Relaxed crystal structures

Na2Al2Te3S (Cmcm), relaxed in r2SCAN:
{"group": "Cmcm", "cell": {"a": 11.673, "b": 11.252, "c": 6.669}, "sites": [["Na", "8e", 0.2455, 0, 0], ["Al", "8f", 0, 0.2366, 0.0146], ["S", "4c", 0, 0.0911, 0.25], ["Te", "4c", 0, 0.4237, 0.25], ["Te", "8g", 0.1698, 0.2362, 0.75]]}

MgAl4As4S (R3m), relaxed in r2SCAN:
{"group": "R3m", "cell": {"a": 4.009, "c": 49.273}, "sites": [["Mg", "3a", 0, 0, 0], ["Al", "3a", 0, 0, 0.1985], ["Al", "3a", 0, 0, 0.3987], ["Al", "3a", 0, 0, 0.5983], ["Al", "3a", 0, 0, 0.7986], ["As", "3a", 0, 0, 0.1481], ["As", "3a", 0, 0, 0.548], ["As", "3a", 0, 0, 0.7483], ["As", "3a", 0, 0, 0.9481], ["S", "3a", 0, 0, 0.3523]]}

GaAlSeS (P63mc), relaxed in r2SCAN:
{"group": "P6_3mc", "cell": {"a": 3.673, "c": 16.495}, "sites": [["Al", "2b", "1/3", "2/3", 0.1726], ["Ga", "2b", "1/3", "2/3", 0.3236], ["S", "2b", "1/3", "2/3", 0.6136], ["Se", "2b", "1/3", "2/3", 0.8971]]}

GaAlSeS (R3m), relaxed in r2SCAN:
{"group": "R3m", "cell": {"a": 3.672, "c": 24.734}, "sites": [["Al", "3a", 0, 0, 0], ["Ga", "3a", 0, 0, 0.1007], ["S", "3a", 0, 0, 0.2939], ["Se", "3a", 0, 0, 0.4831]]}

LuAlSeS2 (R3m), relaxed in r2SCAN:
{"group": "R3m", "cell": {"a": 3.876, "c": 28.094}, "sites": [["Lu", "3a", 0, 0, 0], ["Al", "3a", 0, 0, 0.4696], ["S", "3a", 0, 0, 0.6207], ["S", "3a", 0, 0, 0.3915], ["Se", "3a", 0, 0, 0.1723]]}

CaAl2Te2S2 (R-3m), relaxed in r2SCAN:
{"group": "R-3m", "cell": {"a": 4.151, "c": 40.829}, "sites": [["Ca", "3a", 0, 0, 0], ["Al", "6c", 0, 0, 0.2443], ["S", "6c", 0, 0, 0.2973], ["Te", "6c", 0, 0, 0.1186]]}

CaAl2Te3S (R3m), relaxed in r2SCAN:
{"group": "R3m", "cell": {"a": 4.228, "c": 42.49}, "sites": [["Ca", "3a", 0, 0, 0], ["Al", "3a", 0, 0, 0.7506], ["Al", "3a", 0, 0, 0.2305], ["S", "3a", 0, 0, 0.6995], ["Te", "3a", 0, 0, 0.2893], ["Te", "3a", 0, 0, 0.1115], ["Te", "3a", 0, 0, 0.8694]]}

SrAl2Te2S2 (R-3m), relaxed in r2SCAN:
{"group": "R-3m", "cell": {"a": 4.227, "c": 41.43}, "sites": [["Sr", "3a", 0, 0, 0], ["Al", "6c", 0, 0, 0.242], ["S", "6c", 0, 0, 0.2942], ["Te", "6c", 0, 0, 0.1197]]}

SrAl2Te2SeS (R3m), relaxed in r2SCAN:
{"group": "R3m", "cell": {"a": 4.25, "c": 42.093}, "sites": [["Sr", "3a", 0, 0, 0], ["Al", "3a", 0, 0, 0.7561], ["Al", "3a", 0, 0, 0.2371], ["S", "3a", 0, 0, 0.7047], ["Se", "3a", 0, 0, 0.2914], ["Te", "3a", 0, 0, 0.117], ["Te", "3a", 0, 0, 0.8761]]}

Al3Te2S (Cm), relaxed in HSEsol:
{"group": "Cm", "cell": {"a": 6.716, "b": 11.636, "c": 9.01, "beta": 105.17}, "sites": [["Al", "2a", 0.3573, 0, 0.1503], ["Al", "2a", 0.2538, 0, 0.8556], ["Al", "4b", 0.9053, 0.1509, 0.1504], ["Al", "4b", 0.8017, 0.1508, 0.8554], ["S", "2a", 0.1006, 0, 0.2779], ["S", "2a", 0.9075, 0, 0.7278], ["Te", "4b", 0.1055, 0.3335, 0.2915], ["Te", "4b", 0.9028, 0.3335, 0.7144]]}

Al3TeSeS (P1), relaxed in HSEsol:
{"group": "P1", "cell": {"a": 6.524, "b": 6.525, "c": 8.909, "alpha": 82.45, "beta": 105.25, "gamma": 119.99}, "sites": [["Al", "1a", 0.3722, 0.0223, 0.1506], ["Al", "1a", 0.265, 0.0224, 0.8517], ["Al", "1a", 0.0279, 0.3024, 0.1507], ["Al", "1a", 0.9205, 0.3023, 0.8517], ["Al", "1a", 0.7479, 0.6778, 0.1504], ["Al", "1a", 0.6406, 0.6778, 0.8514], ["S", "1a", 0.0943, 0.0008, 0.2762], ["S", "1a", 0.897, 0.001, 0.7259], ["Se", "1a", 0.7643, 0.334, 0.2857], ["Se", "1a", 0.56, 0.3339, 0.7164], ["Te", "1a", 0.4336, 0.6676, 0.2917], ["Te", "1a", 0.2246, 0.6676, 0.7105]]}

Al3TeSeS (P-1), relaxed in HSEsol:
{"group": "P-1", "cell": {"a": 6.539, "b": 6.54, "c": 8.96, "alpha": 84.7, "beta": 104.48, "gamma": 120.05}, "sites": [["Al", "2i", 0.0486, 0.019, 0.1473], ["Al", "2i", 0.7105, 0.3246, 0.1481], ["Al", "2i", 0.4072, 0.6848, 0.1472], ["S", "2i", 0.7657, 0.0169, 0.2605], ["Se", "2i", 0.4359, 0.3513, 0.2771], ["Te", "2i", 0.1137, 0.6848, 0.3038]]}

Al2SeS (R3m), relaxed in HSEsol:
{"group": "R3m", "cell": {"a": 3.643, "c": 24.932}, "sites": [["Al", "3a", 0, 0, 0], ["Al", "3a", 0, 0, 0.1031], ["S", "3a", 0, 0, 0.2931], ["Se", "3a", 0, 0, 0.8173]]}

Al3TeS2 (Cm), relaxed in HSEsol:
{"group": "Cm", "cell": {"a": 6.415, "b": 11.116, "c": 8.897, "beta": 105.63}, "sites": [["Al", "2a", 0.4141, 0, 0.1503], ["Al", "2a", 0.3019, 0, 0.8499], ["Al", "4b", 0.8668, 0.1823, 0.1505], ["Al", "4b", 0.7547, 0.1824, 0.8501], ["Te", "2a", 0.1026, 0, 0.293], ["Te", "2a", 0.8837, 0, 0.7074], ["S", "4b", 0.0957, 0.3333, 0.2753], ["S", "4b", 0.8905, 0.3332, 0.7252]]}

Al3TeS2 (Cm), relaxed in r2SCAN:
{"group": "Cm", "cell": {"a": 6.48, "b": 11.232, "c": 8.999, "beta": 106.3}, "sites": [["Al", "2a", 0.4136, 0, 0.149], ["Al", "2a", 0.297, 0, 0.8501], ["Al", "4b", 0.8691, 0.1814, 0.1493], ["Al", "4b", 0.7526, 0.1814, 0.8505], ["Te", "2a", 0.107, 0, 0.2931], ["Te", "2a", 0.8776, 0, 0.7065], ["S", "4b", 0.0976, 0.3333, 0.2703], ["S", "4b", 0.8869, 0.3332, 0.7292]]}
